Computed properties of Ba4Sn2SO7 (C2/m)

Ba4Sn2SO7 was built from Ba2MoO4 (I4/mmm; itself a constructed crystal) by replacing 12.5% of the O by S in an ordered pattern, then replacing Mo by Sn.

Method
We optimised the atoms and lattice with plane-wave r2SCAN in our DFT code, keeping the symmetry. For comparison we relaxed it with the hybrid HSE06 (our DFT code) and PBEsol (our DFT code).

Computing times, on virtual CPUs of a shared AMD EPYC server
Method | k-points | One run
r2SCAN (our DFT code) | 6×6×6 | 2.7 min on 1 CPU
r2SCAN (VASP) | 6×6×6 | not given
PBEsol (our DFT code) | 6×6×6 | 2 min on 1 CPU
mBEEF (VASP) | 6×6×6 | not given
r2SCAN+rVV10 (our DFT code) | 6×6×6 | 68 s on 6 CPUs
HISS+SOC (our DFT code) | 3×4×4 | 3.7 min on 8 CPUs
HSE06 (our DFT code) | 6×6×6 | 73 s on 8 CPUs
One run is the wall time to compute the 14-atom cell from scratch, at fixed geometry with those k-points, plus any analysis of its bands, orbitals and charges, which differs between methods.

The formation energy's elemental references include the S8 molecule.

Structure
The crystal is monoclinic (C2/m). Its primitive cell in POSCAR format:
Ba4Sn2SO7
1.0
-4.225 4.5544 0
-4.2458 -4.5742 0
-2.1229 -2.2871 6.6161
S O Sn Ba
1 7 2 4
Direct
0.75 0.25 0
0.25 0.75 0
0.25 0.25 0
0.75 0.75 0
0.031 0.8098 0.3108
0.469 0.3794 0.3108
0.469 0.6902 0.6892
0.031 0.1206 0.6892
0.0201 0.9802 0
0.4799 0.5198 0
0.0158 0.6712 0.6991
0.4842 0.1297 0.6991
0.4842 0.8288 0.3009
0.0158 0.3703 0.3009

Stability
At 0 K, PBEsol finds no imaginary vibration at the zone centre.

Properties
Property | r2SCAN | HSE06 | PBEsol
Band gap (eV) | 2.56 | 3.36 | 2.01
Formation energy (eV/atom) | −2.364 | −2.172 | −2.218
Volume per atom (Å³) | 18.27 | 18.20 | 18.02
Bulk modulus (GPa) | n/a | n/a | 85
Harmonic-mean electron mass (m_e) | 0.464 | 0.436 | 0.440
Shear modulus (GPa) | n/a | n/a | 39

In r2SCAN the gap is nearly direct; the valence edge is mainly O p and S p; the conduction edge is mainly Sn s and O p.